Relaxed point defects in AgF (Fm-3m)

Each is one defect in a periodic cell, named by the atoms that it adds and removes. Nearby atoms may have rearranged, and its site needn't be the most stable one. Unless it was free, the lattice is the bulk crystal's, which may come from another functional.

One Ag vacancy (Ag26F27), relaxed in r2SCAN+rVV10:
53
Lattice="7.3276 0 -7.3276 -7.3276 -7.3276 0 0 7.3276 -7.3276" pbc="T T T"
F 2.464 2.464 -12.192
F 4.864 4.864 -12.192
F 0 0 -12.103
F 0 -2.476 -9.804
Ag -2.431 -2.431 -9.759
Ag 2.431 -2.431 -9.759
F -2.476 0 -9.804
F 2.476 0 -9.804
Ag -2.431 2.431 -9.759
Ag 2.431 2.431 -9.759
F 0 2.476 -9.804
F 4.864 2.464 -9.791
F 2.464 4.864 -9.791
Ag 0 0 -9.741
F 0 -4.775 -7.328
F -2.476 -2.476 -7.328
F 2.476 -2.476 -7.328
Ag 0 -2.413 -7.328
F -4.775 0 -7.328
Ag -2.413 0 -7.328
F 0 0 -7.328
Ag 2.413 0 -7.328
F 4.775 0 -7.328
Ag 0 2.413 -7.328
Ag 4.935 2.393 -7.328
F -2.476 2.476 -7.328
F 2.476 2.476 -7.328
F 0 4.775 -7.328
Ag 2.393 4.935 -7.328
F -2.464 -4.864 -4.864
Ag 0 -4.935 -4.935
F -4.864 -2.464 -4.864
F 0 -2.476 -4.852
Ag -2.431 -2.431 -4.897
Ag 2.431 -2.431 -4.897
Ag -4.935 0 -4.935
F -2.476 0 -4.852
Ag 0 0 -4.915
F 2.476 0 -4.852
Ag 4.935 0 -4.935
Ag -2.431 2.431 -4.897
Ag 2.431 2.431 -4.897
F 0 2.476 -4.852
Ag 0 4.935 -4.935
F 0 0 -2.553
F -4.864 -4.864 -2.464
F -2.464 -2.464 -2.464
Ag 0 -2.393 -2.393
Ag -2.393 0 -2.393
Ag 2.393 0 -2.393
Ag 0 2.393 -2.393
Ag -4.935 -4.935 0
Ag -2.393 -2.393 0
